Relaxed structures from a DFT study of Rh on Al's site in Al2O3 (R-3c)

They can include metastable forms and reference structures, such as a clean host or a free molecule. Learned potentials proposed many of the starting structures, and made any amorphous part.

A periodic cell (Al75O114Rh), relaxed in DD-r2SCAN (32.2% exact exchange):
190
Lattice="4.7188 10.8976 -4.2966 7.0782 -9.5354 -4.2966 -11.797 -1.3622 -4.2966" pbc="T T T"
O -0.726 -1.474 -11.813
O 1.635 0.111 -11.819
O -0.914 1.363 -11.817
Al -0.001 -0.001 -10.983
Al 0.001 -2.726 -10.503
Al -2.359 1.363 -10.504
Al 2.359 1.362 -10.514
O -1.637 -5.337 -9.665
O -3.805 -4.083 -9.663
O 0.913 -4.088 -9.665
O -1.636 -2.834 -9.667
O 3.081 -2.836 -9.67
O -3.993 -1.251 -9.67
O 0.721 -1.253 -9.672
O 5.441 -1.252 -9.669
O -1.446 -0.001 -9.669
O 3.273 0 -9.674
O -3.994 1.252 -9.667
O 0.722 1.251 -9.674
O 5.442 1.251 -9.672
O -1.637 2.836 -9.67
O 3.082 2.835 -9.674
O -3.804 4.085 -9.666
O 0.913 4.088 -9.672
O -1.638 5.339 -9.665
Al -4.723 -5.443 -8.826
Al 0 -5.449 -8.83
Al -2.36 -1.363 -8.831
Al 2.359 -1.363 -8.843
Al 7.078 -1.362 -8.831
Al -4.715 2.724 -8.828
Al -0.001 2.725 -8.843
Al 4.719 2.724 -8.843
Al -2.36 6.811 -8.83
Al -4.718 -8.168 -8.353
Al -2.36 -4.088 -8.355
Al 2.357 -4.088 -8.357
Al -4.714 0.002 -8.352
Al -0.006 0 -8.362
Al 4.721 -0.005 -8.362
Al 9.438 0 -8.355
Al -2.36 4.089 -8.357
Al 2.362 4.091 -8.362
Al -4.724 8.171 -8.353
O -0.915 -9.537 -7.522
O -3.081 -8.283 -7.522
O -5.445 -6.7 -7.514
O -0.722 -6.702 -7.52
O -3.273 -5.446 -7.516
O 1.445 -5.449 -7.519
O -5.443 -4.199 -7.517
O -0.724 -4.199 -7.519
O 3.99 -4.195 -7.518
O -3.077 -2.616 -7.518
O 1.63 -2.617 -7.522
O 6.353 -2.612 -7.52
O -5.606 -1.375 -7.52
O -0.914 -1.362 -7.52
O 3.804 -1.37 -7.53
O 8.522 -1.357 -7.518
O -3.08 -0.111 -7.52
O 1.636 -0.116 -7.536
O 6.354 -0.11 -7.52
O -5.429 1.479 -7.515
O -0.73 1.477 -7.53
O 4 1.474 -7.536
O 8.716 1.473 -7.519
O -3.269 2.728 -7.518
O 1.441 2.727 -7.536
O 6.169 2.721 -7.522
O -5.44 3.977 -7.518
O -0.723 3.983 -7.522
O 4.003 3.979 -7.53
O 8.714 3.976 -7.519
O -7.799 5.558 -7.517
O -3.083 5.559 -7.519
O 1.636 5.558 -7.52
O -5.632 6.808 -7.514
O -0.916 6.812 -7.519
O -3.084 8.062 -7.52
Al -7.079 -6.811 -6.682
Al -2.36 -6.81 -6.687
Al 2.359 -6.811 -6.682
Al -4.712 -2.73 -6.681
Al -0.007 -2.728 -6.682
Al 4.719 -2.724 -6.683
Al 9.438 -2.715 -6.681
Al -7.065 1.378 -6.672
Al -2.36 1.361 -6.683
Al 2.359 1.362 -6.738
Al 7.084 1.357 -6.682
Al -4.719 5.448 -6.682
Al 4.718 5.449 -6.683
Al 0 5.456 -6.682
Al -2.359 9.535 -6.687
Al 2.359 -9.534 -6.206
Al -4.721 -5.45 -6.206
Al 0 -5.45 -6.208
Al 4.713 -5.444 -6.206
Al -7.068 -1.359 -6.195
Al -2.362 -1.364 -6.207
Al 2.351 -1.389 -6.225
Al 7.08 -1.363 -6.207
Al -9.447 2.732 -6.195
Al -4.712 2.726 -6.206
Al -0.019 2.745 -6.225
Al 4.746 2.73 -6.225
Al -2.361 6.811 -6.208
Al 2.359 6.813 -6.207
Al 7.076 6.804 -6.206
O 3.083 -8.063 -5.369
O 0.915 -6.812 -5.373
O 5.627 -6.809 -5.37
O -1.637 -5.559 -5.372
O 3.08 -5.56 -5.37
O 7.792 -5.549 -5.352
O -8.714 -3.982 -5.37
O -3.997 -3.978 -5.37
O 0.721 -3.979 -5.37
O 5.439 -3.976 -5.369
O -6.163 -2.726 -5.368
O -1.447 -2.728 -5.373
O 3.271 -2.732 -5.373
O -8.716 -1.476 -5.374
O -3.993 -1.475 -5.366
O 0.722 -1.477 -5.373
O 5.448 -1.478 -5.37
O -6.343 0.112 -5.352
O -1.645 0.107 -5.37
O 3.133 0.069 -5.433
O 0.852 1.338 -5.433
O -8.521 1.363 -5.374
O -3.803 1.364 -5.369
O 5.636 1.363 -5.373
O -6.352 2.617 -5.37
O -1.642 2.619 -5.373
O 3.091 2.679 -5.433
O -3.996 4.198 -5.37
O 0.719 4.199 -5.373
O 5.448 4.198 -5.373
O -1.448 5.451 -5.37
O 3.274 5.457 -5.37
O 0.72 6.703 -5.373
O 5.442 6.698 -5.369
O 3.078 8.282 -5.366
O 0.912 9.536 -5.37
Al 4.718 -8.173 -4.533
Al -2.361 -4.087 -4.534
Al 2.357 -4.09 -4.532
Al -9.438 0 -4.546
Al -4.712 0 -4.529
Al -0.021 -0.021 -4.521
Al 4.746 -0.007 -4.521
Al -2.362 4.09 -4.532
Al 2.351 4.114 -4.521
Al 4.715 8.167 -4.529
Al 2.361 -6.812 -4.06
Al -4.72 -2.724 -4.058
Al -0.001 -2.73 -4.055
Al 4.716 -2.727 -4.059
Al -7.075 1.358 -4.056
Al -2.361 1.365 -4.059
Rh 2.359 1.362 -4.135
Al 4.721 5.448 -4.059
Al -0.005 5.452 -4.055
O 1.637 -5.345 -3.222
O -0.916 -4.089 -3.223
O 3.805 -4.089 -3.222
O -3.087 -2.839 -3.221
O 1.635 -2.849 -3.219
O -5.44 -1.254 -3.219
O -0.748 -1.269 -3.223
O 3.997 -1.252 -3.226
O 1.387 -0.091 -3.187
O -3.275 0.002 -3.22
O 4.103 1.246 -3.187
O -5.44 1.254 -3.217
O -0.723 1.25 -3.226
O -3.084 2.835 -3.222
O 1.587 2.93 -3.187
O -0.926 4.094 -3.219
O 3.803 4.087 -3.226
O 1.634 5.368 -3.223
Al -2.369 -1.366 -2.384
Al 2.366 -1.382 -2.375
Al -0.021 2.728 -2.375
Al -0.003 -0.012 -1.898
O 0.909 -1.375 -1.055
O -1.639 -0.111 -1.072
O 0.72 1.474 -1.077

A periodic cell (Al75O114Rh, charge -1, net moment 1 μB), relaxed in DD-r2SCAN (32.2% exact exchange):
190
Lattice="4.7188 10.8976 -4.2966 7.0782 -9.5354 -4.2966 -11.797 -1.3622 -4.2966" pbc="T T T"
O -0.732 -1.476 -11.799
O 1.633 0.111 -11.816
O -0.914 1.364 -11.817
Al -0.001 -0.001 -10.978
Al 0.005 -2.724 -10.497
Al -2.356 1.364 -10.504
Al 2.358 1.362 -10.518
O -1.635 -5.334 -9.665
O -3.805 -4.078 -9.659
O 0.914 -4.089 -9.662
O -1.633 -2.833 -9.664
O 3.08 -2.836 -9.669
O 0.724 -1.251 -9.666
O 5.442 -1.251 -9.672
O -3.988 -1.249 -9.671
O -1.445 0.001 -9.669
O 3.274 -0.001 -9.681
O -3.987 1.255 -9.666
O 0.721 1.251 -9.679
O 5.444 1.253 -9.68
O -1.635 2.839 -9.673
O 3.081 2.837 -9.688
O -3.801 4.086 -9.667
O 0.912 4.09 -9.678
O -1.638 5.342 -9.665
Al 4.718 2.728 -8.854
Al 0 -5.45 -8.831
Al -4.724 -5.44 -8.824
Al -2.356 -1.359 -8.827
Al 2.362 -1.356 -8.835
Al 7.074 -1.364 -8.828
Al -4.713 2.725 -8.829
Al 0.004 2.725 -8.841
Al -2.364 6.812 -8.83
Al -4.717 -8.167 -8.358
Al -2.357 -4.086 -8.355
Al 2.358 -4.084 -8.355
Al -4.717 -0.001 -8.351
Al 0.006 0.006 -8.351
Al 4.717 0.002 -8.361
Al 9.437 0.001 -8.352
Al -2.358 4.089 -8.357
Al 2.367 4.086 -8.361
Al -4.734 8.168 -8.352
O 4.009 1.482 -7.558
O 1.43 2.727 -7.557
O 4.036 4.012 -7.592
O -0.916 -9.539 -7.526
O -3.082 -8.283 -7.526
O -5.446 -6.7 -7.512
O -0.721 -6.701 -7.525
O -3.273 -5.442 -7.517
O 1.448 -5.447 -7.522
O -5.443 -4.199 -7.515
O -0.719 -4.197 -7.522
O 3.99 -4.194 -7.518
O -3.071 -2.616 -7.516
O 1.633 -2.615 -7.522
O 6.355 -2.612 -7.519
O -5.588 -1.387 -7.523
O -0.91 -1.359 -7.52
O 3.81 -1.377 -7.543
O 8.519 -1.351 -7.514
O -3.079 -0.11 -7.518
O 1.646 -0.105 -7.533
O 6.353 -0.109 -7.521
O -5.419 1.483 -7.514
O -0.74 1.48 -7.542
O 8.715 1.474 -7.518
O -3.266 2.73 -7.519
O 6.181 2.722 -7.53
O -5.439 3.978 -7.52
O -0.727 3.985 -7.524
O 8.717 3.978 -7.52
O -7.795 5.558 -7.512
O -3.084 5.558 -7.518
O 1.637 5.553 -7.521
O -5.631 6.803 -7.499
O -0.919 6.809 -7.519
O -3.087 8.061 -7.521
Al -7.078 -6.81 -6.683
Al -2.361 -6.81 -6.689
Al 2.361 -6.808 -6.686
Al -4.706 -2.731 -6.682
Al -0.002 -2.725 -6.677
Al 4.719 -2.721 -6.683
Al 9.439 -2.711 -6.682
Al -7.062 1.378 -6.676
Al -2.356 1.361 -6.681
Al 2.376 1.393 -6.676
Al 7.082 1.36 -6.68
Al -4.719 5.446 -6.679
Al 0 5.451 -6.679
Al 4.718 5.453 -6.692
Al -2.361 9.535 -6.688
Al 2.357 -9.53 -6.208
Al -4.721 -5.45 -6.207
Al 0 -5.449 -6.21
Al 4.718 -5.443 -6.208
Al -7.065 -1.355 -6.197
Al -2.355 -1.361 -6.201
Al 2.356 -1.369 -6.221
Al 7.077 -1.36 -6.203
Al -9.455 2.74 -6.207
Al -4.709 2.725 -6.208
Al -0.014 2.736 -6.225
Al 4.751 2.746 -6.249
Al -2.361 6.811 -6.207
Al 2.358 6.808 -6.204
Al 7.075 6.801 -6.208
O 3.111 2.784 -5.582
O 3.156 0.063 -5.457
O 3.088 -8.062 -5.371
O 0.925 -6.813 -5.389
O 5.626 -6.809 -5.369
O -1.642 -5.555 -5.385
O 3.084 -5.558 -5.372
O -8.717 -3.987 -5.368
O -3.998 -3.979 -5.371
O 0.721 -3.983 -5.372
O 5.439 -3.973 -5.369
O -6.163 -2.726 -5.367
O -1.45 -2.735 -5.38
O 3.27 -2.73 -5.375
O -8.721 -1.481 -5.374
O -3.989 -1.477 -5.362
O 0.718 -1.483 -5.377
O 5.448 -1.475 -5.368
O -1.641 0.109 -5.368
O 0.836 1.346 -5.447
O -8.519 1.367 -5.375
O -3.802 1.363 -5.368
O 5.643 1.372 -5.378
O -6.348 2.619 -5.372
O -1.645 2.622 -5.376
O -3.995 4.198 -5.37
O 0.713 4.204 -5.375
O 5.462 4.207 -5.385
O -1.451 5.453 -5.369
O 3.28 5.466 -5.372
O 0.717 6.705 -5.375
O 5.443 6.697 -5.367
O 3.068 8.275 -5.354
O 0.905 9.536 -5.369
O 7.788 -5.542 -5.338
O -6.334 0.112 -5.336
Al -9.441 -0.001 -4.559
Al 4.721 -8.174 -4.533
Al -2.361 -4.089 -4.534
Al 2.355 -4.088 -4.532
Al -4.709 -0.001 -4.526
Al 0.01 -0.006 -4.508
Al 4.726 0.012 -4.522
Al -2.359 4.09 -4.531
Al 2.367 4.071 -4.549
Al 4.707 8.155 -4.517
Al 2.365 -6.811 -4.065
Al -4.725 -2.728 -4.059
Al 4.715 -2.717 -4.06
Al -7.075 1.356 -4.061
Al -2.354 1.359 -4.06
Rh 2.371 1.367 -4.078
Al 0.009 5.447 -4.053
Al 4.718 5.443 -4.068
Al -0.008 -2.717 -4.05
O 1.644 -5.348 -3.225
O -0.919 -4.086 -3.226
O 3.809 -4.088 -3.223
O 1.632 -2.872 -3.215
O -3.101 -2.85 -3.217
O -5.44 -1.257 -3.218
O -0.811 -1.297 -3.229
O 3.994 -1.254 -3.222
O -3.283 0.003 -3.217
O -0.733 1.249 -3.22
O 4.163 1.242 -3.162
O -5.44 1.257 -3.217
O -3.084 2.835 -3.224
O 1.576 2.985 -3.167
O -0.929 4.096 -3.216
O 3.813 4.086 -3.234
O 1.641 5.391 -3.226
O 1.286 -0.221 -3.149
Al -2.389 -1.376 -2.383
Al 2.353 -1.389 -2.378
Al -0.013 2.72 -2.381
Al -0.012 -0.045 -1.894
O -1.647 -0.117 -1.064
O 0.714 1.468 -1.078
O 0.896 -1.396 -1.013

A periodic cell (Al75O114Rh, charge +1, net moment 1 μB), relaxed in r2SCAN:
190
Lattice="4.7594 10.9914 -4.332 7.1392 -9.6175 -4.332 -11.8986 -1.3739 -4.332" pbc="T T T"
O 1.604 0.087 -11.959
O -0.74 -1.495 -11.916
O -0.917 1.375 -11.907
Al -0.055 -0.027 -11.064
Rh 2.379 1.374 -10.651
Al -0.003 -2.756 -10.59
Al -2.389 1.385 -10.582
O 0.722 -1.253 -9.755
O 5.482 1.252 -9.755
O 0.933 4.122 -9.755
O -1.652 -5.384 -9.746
O -3.837 -4.121 -9.749
O 0.92 -4.12 -9.745
O -1.652 -2.857 -9.747
O 3.105 -2.868 -9.742
O -4.033 -1.262 -9.746
O 5.493 -1.272 -9.744
O 3.322 -0.069 -9.721
O -1.469 0 -9.744
O -4.034 1.264 -9.745
O 0.658 1.279 -9.721
O -1.657 2.867 -9.742
O 3.158 2.911 -9.721
O -3.84 4.125 -9.744
O -1.649 5.384 -9.745
Al -4.761 -5.49 -8.909
Al -0.004 -5.485 -8.906
Al -2.39 -1.377 -8.903
Al 2.355 -1.412 -8.882
Al 7.147 -1.381 -8.903
Al -4.762 2.75 -8.904
Al 4.804 2.745 -8.882
Al -0.021 2.788 -8.882
Al -2.369 6.867 -8.906
Al -4.801 -8.237 -8.445
Al -2.379 -4.114 -8.428
Al 2.382 -4.135 -8.418
Al -4.76 0.001 -8.42
Al -0.018 -0.01 -8.395
Al 4.777 -0.01 -8.395
Al 9.511 -0.004 -8.428
Al -2.393 4.125 -8.418
Al 2.379 4.142 -8.395
Al -4.746 8.204 -8.445
O -0.878 -9.646 -7.627
O -3.107 -8.303 -7.627
O -5.49 -6.757 -7.58
O -0.732 -6.764 -7.575
O -3.305 -5.482 -7.584
O 1.456 -5.5 -7.578
O -5.489 -4.232 -7.581
O -0.73 -4.236 -7.58
O 4.03 -4.236 -7.578
O -3.11 -2.635 -7.582
O 1.646 -2.643 -7.579
O 6.409 -2.637 -7.581
O -5.681 -1.373 -7.58
O -0.926 -1.38 -7.578
O 3.835 -1.379 -7.575
O 8.596 -1.375 -7.582
O -3.109 -0.111 -7.581
O 1.647 -0.111 -7.59
O 6.417 -0.111 -7.578
O -5.489 1.485 -7.58
O -0.733 1.489 -7.575
O 4.032 1.482 -7.59
O 8.793 1.486 -7.58
O -3.305 2.749 -7.578
O 6.224 2.747 -7.579
O 1.459 2.751 -7.59
O -5.491 4.01 -7.578
O -0.733 4.017 -7.579
O 4.035 4.011 -7.575
O 8.794 4.011 -7.578
O -7.869 5.606 -7.581
O -3.112 5.61 -7.578
O 1.647 5.613 -7.578
O -5.683 6.867 -7.581
O -0.924 6.872 -7.58
O -3.113 8.137 -7.575
Al -7.138 1.376 -6.757
Al -7.142 -6.865 -6.736
Al 2.385 -6.871 -6.736
Al -2.376 -6.809 -6.732
Al -0.004 -2.753 -6.733
Al 4.761 -2.753 -6.737
Al -4.757 -2.748 -6.743
Al 9.517 -2.746 -6.743
Al -2.386 1.375 -6.737
Al 2.379 1.374 -6.743
Al 7.144 1.373 -6.733
Al -4.763 5.491 -6.736
Al -0.003 5.501 -6.733
Al 4.762 5.5 -6.737
Al -2.33 9.583 -6.732
Al 2.388 -9.616 -6.258
Al -4.766 -5.489 -6.258
Al 0.014 -5.494 -6.25
Al 4.758 -5.495 -6.256
Al -7.127 -1.377 -6.266
Al -2.381 -1.373 -6.254
Al 7.139 -1.376 -6.254
Al -4.759 2.748 -6.256
Al -9.523 2.759 -6.266
Al -2.385 6.856 -6.25
Al 2.381 6.87 -6.254
Al 7.139 6.868 -6.256
Al 2.382 -1.376 -6.245
Al -0.004 2.747 -6.245
Al 4.759 2.751 -6.245
O 3.107 -8.134 -5.413
O 0.931 -6.869 -5.41
O 5.676 -6.875 -5.415
O -1.645 -5.598 -5.412
O 3.112 -5.607 -5.412
O 7.866 -5.611 -5.413
O -8.783 -4.012 -5.415
O -4.029 -4.011 -5.415
O 0.732 -4.009 -5.413
O 5.489 -4.012 -5.415
O -6.217 -2.747 -5.414
O -1.457 -2.746 -5.414
O 3.302 -2.749 -5.413
O -8.786 -1.491 -5.427
O -4.03 -1.487 -5.417
O 0.73 -1.485 -5.416
O 5.489 -1.486 -5.416
O -6.413 0.114 -5.413
O -1.652 0.111 -5.416
O 3.109 0.113 -5.419
O -8.595 1.38 -5.427
O -3.84 1.374 -5.415
O 0.922 1.373 -5.419
O 5.68 1.374 -5.416
O -6.413 2.643 -5.415
O -1.653 2.636 -5.413
O 3.107 2.636 -5.419
O -4.033 4.23 -5.412
O 0.729 4.232 -5.416
O 5.489 4.234 -5.413
O -1.459 5.492 -5.413
O 3.301 5.497 -5.416
O 0.729 6.756 -5.414
O 5.489 6.76 -5.415
O 3.107 8.355 -5.417
O 0.92 9.616 -5.415
Al -9.519 0 -4.683
Al 4.751 -8.252 -4.574
Al -2.378 -4.112 -4.571
Al 2.382 -4.121 -4.572
Al -4.754 -0.002 -4.577
Al -0.002 0 -4.578
Al 4.76 -0.002 -4.578
Al -2.381 4.119 -4.572
Al 2.38 4.123 -4.578
Al 4.754 8.24 -4.577
Al 2.389 -6.861 -4.086
Al -4.753 -2.753 -4.096
Al 0.001 -2.749 -4.088
Al 4.76 -2.749 -4.09
Al -7.113 1.406 -4.113
Al -2.381 1.373 -4.09
Al 2.379 1.374 -4.097
Al -0.002 5.495 -4.088
Al 4.759 5.497 -4.09
O -3.108 -2.86 -3.25
O -5.476 -1.267 -3.252
O 4.032 -1.262 -3.253
O 1.458 0.001 -3.251
O -0.73 1.26 -3.253
O 4.029 1.263 -3.251
O 1.651 2.858 -3.251
O 3.836 4.123 -3.253
O 1.653 -5.383 -3.246
O -0.922 -4.122 -3.249
O 3.838 -4.12 -3.246
O 1.651 -2.859 -3.248
O -0.729 -1.264 -3.249
O -3.301 0 -3.249
O -5.487 1.263 -3.248
O -3.108 2.858 -3.246
O -0.922 4.121 -3.248
O 1.649 5.384 -3.248
Al -2.381 -1.377 -2.411
Al 2.381 -1.376 -2.425
Al -0.003 2.748 -2.425
Al -0.009 -0.009 -1.934
O 0.925 -1.374 -1.081
O -1.651 -0.113 -1.082
O 0.721 1.484 -1.095

A periodic cell (Al75O114Rh), relaxed in r2SCAN:
190
Lattice="4.7594 10.9914 -4.332 7.1392 -9.6175 -4.332 -11.8986 -1.3739 -4.332" pbc="T T T"
O -0.732 -1.487 -11.91
O 1.649 0.112 -11.916
O -0.922 1.375 -11.914
Al -0.001 -0.001 -11.076
Al 0.001 -2.749 -10.587
Al -2.379 1.375 -10.588
Al 2.379 1.374 -10.599
O 0.727 -1.264 -9.751
O 3.301 0 -9.754
O 0.728 1.262 -9.754
O 5.489 1.262 -9.751
O 3.108 2.859 -9.754
O 0.921 4.123 -9.751
O -1.651 -5.382 -9.744
O -3.838 -4.118 -9.742
O 0.921 -4.123 -9.745
O -1.65 -2.859 -9.746
O 3.107 -2.86 -9.749
O -4.028 -1.262 -9.749
O 5.488 -1.263 -9.748
O -1.459 0 -9.748
O -4.028 1.263 -9.746
O -1.651 2.861 -9.749
O -3.837 4.121 -9.746
O -1.652 5.385 -9.745
Al -4.764 -5.49 -8.9
Al 0 -5.496 -8.904
Al -2.38 -1.375 -8.905
Al 2.379 -1.374 -8.918
Al 7.139 -1.373 -8.905
Al -4.756 2.748 -8.903
Al 0 2.748 -8.918
Al 4.759 2.747 -8.918
Al -2.38 6.869 -8.904
Al -4.759 -8.238 -8.419
Al -2.38 -4.123 -8.421
Al 2.377 -4.123 -8.423
Al -4.755 0.002 -8.418
Al -0.006 0 -8.428
Al 4.762 -0.005 -8.428
Al 9.519 0 -8.421
Al -2.38 4.124 -8.423
Al 2.382 4.126 -8.428
Al -4.765 8.242 -8.419
O -0.923 -9.619 -7.584
O -3.108 -8.355 -7.584
O -5.492 -6.758 -7.575
O -0.729 -6.76 -7.582
O -3.302 -5.493 -7.578
O 1.457 -5.496 -7.58
O -5.49 -4.235 -7.578
O -0.73 -4.235 -7.581
O 4.024 -4.231 -7.58
O -3.104 -2.638 -7.579
O 1.644 -2.64 -7.584
O 6.408 -2.634 -7.581
O -5.654 -1.387 -7.581
O -0.922 -1.373 -7.582
O 3.836 -1.382 -7.591
O 8.595 -1.369 -7.579
O -3.106 -0.111 -7.581
O 1.65 -0.117 -7.599
O 6.409 -0.111 -7.582
O -5.475 1.492 -7.577
O -0.736 1.49 -7.591
O 4.035 1.487 -7.599
O 8.791 1.486 -7.581
O 6.223 2.744 -7.584
O -3.297 2.751 -7.58
O 1.453 2.751 -7.599
O -5.487 4.011 -7.58
O -0.729 4.017 -7.584
O 4.037 4.013 -7.591
O 8.79 4.01 -7.58
O -7.867 5.607 -7.578
O -3.109 5.607 -7.58
O 1.651 5.606 -7.582
O -5.681 6.866 -7.575
O -0.924 6.871 -7.581
O -3.111 8.132 -7.582
Al 2.379 1.374 -6.792
Al -7.14 -6.87 -6.739
Al -2.381 -6.869 -6.744
Al 2.38 -6.87 -6.739
Al -4.752 -2.754 -6.738
Al -0.008 -2.751 -6.739
Al 4.76 -2.748 -6.74
Al 9.519 -2.738 -6.738
Al -7.126 1.392 -6.729
Al -2.38 1.373 -6.74
Al 7.145 1.369 -6.739
Al -4.76 5.495 -6.739
Al 0.001 5.504 -6.739
Al 4.758 5.496 -6.74
Al -2.379 9.617 -6.744
Al 2.379 -9.616 -6.255
Al -4.762 -5.497 -6.255
Al 0 -5.497 -6.256
Al 4.753 -5.491 -6.255
Al -2.382 -1.375 -6.256
Al 2.369 -1.404 -6.276
Al 7.14 -1.375 -6.256
Al -4.753 2.75 -6.255
Al -0.021 2.772 -6.276
Al 4.79 2.753 -6.276
Al -2.381 6.87 -6.256
Al 2.379 6.871 -6.256
Al 7.137 6.862 -6.255
Al -7.128 -1.371 -6.242
Al -9.528 2.756 -6.242
O 3.165 0.066 -5.485
O 0.854 1.347 -5.485
O 3.119 2.708 -5.485
O 3.109 -8.133 -5.413
O 0.923 -6.871 -5.417
O 5.675 -6.868 -5.414
O -1.651 -5.607 -5.416
O 3.107 -5.608 -5.414
O 7.859 -5.597 -5.395
O -8.789 -4.016 -5.414
O -4.031 -4.012 -5.414
O 0.727 -4.014 -5.414
O 5.485 -4.01 -5.413
O -1.46 -2.751 -5.417
O 3.299 -2.756 -5.417
O -6.216 -2.75 -5.412
O -8.791 -1.489 -5.419
O -4.027 -1.488 -5.41
O 0.727 -1.49 -5.418
O 5.494 -1.491 -5.414
O -6.397 0.113 -5.395
O -1.659 0.108 -5.414
O -8.595 1.375 -5.419
O -3.836 1.375 -5.413
O 5.686 1.375 -5.418
O -6.406 2.64 -5.414
O -1.657 2.642 -5.417
O -4.031 4.235 -5.414
O 0.725 4.236 -5.418
O 5.496 4.235 -5.417
O -1.461 5.498 -5.414
O 3.302 5.503 -5.414
O 0.726 6.761 -5.417
O 5.488 6.755 -5.413
O 3.104 8.353 -5.41
O 0.92 9.618 -5.414
Al 4.759 -8.244 -4.572
Al -2.381 -4.122 -4.573
Al 2.377 -4.126 -4.571
Al -9.519 0 -4.587
Al -4.753 0 -4.568
Al -0.018 -0.02 -4.56
Al 4.785 -0.006 -4.56
Al -2.383 4.125 -4.571
Al 2.371 4.147 -4.56
Al 4.755 8.237 -4.568
Rh 2.379 1.374 -4.167
Al 2.382 -6.871 -4.091
Al -0.001 -2.754 -4.086
Al -4.76 -2.748 -4.089
Al 4.757 -2.75 -4.09
Al -7.136 1.37 -4.087
Al -2.381 1.376 -4.09
Al -0.005 5.499 -4.086
Al 4.761 5.495 -4.09
O 4.031 -1.262 -3.252
O -0.73 1.261 -3.252
O 3.836 4.123 -3.252
O 1.651 -5.391 -3.248
O -0.924 -4.125 -3.249
O 3.837 -4.124 -3.248
O -3.113 -2.864 -3.247
O 1.649 -2.875 -3.245
O -5.486 -1.265 -3.246
O -0.754 -1.28 -3.249
O 1.394 -0.098 -3.214
O -3.303 0.002 -3.246
O -5.487 1.265 -3.243
O 4.146 1.256 -3.214
O -3.111 2.86 -3.248
O 1.597 2.963 -3.214
O -0.935 4.13 -3.245
O 1.647 5.415 -3.249
Al -2.389 -1.378 -2.406
Al 2.388 -1.395 -2.397
Al -0.023 2.75 -2.397
Al -0.004 -0.012 -1.91
O 0.916 -1.387 -1.063
O -1.654 -0.112 -1.08
O 0.726 1.487 -1.087
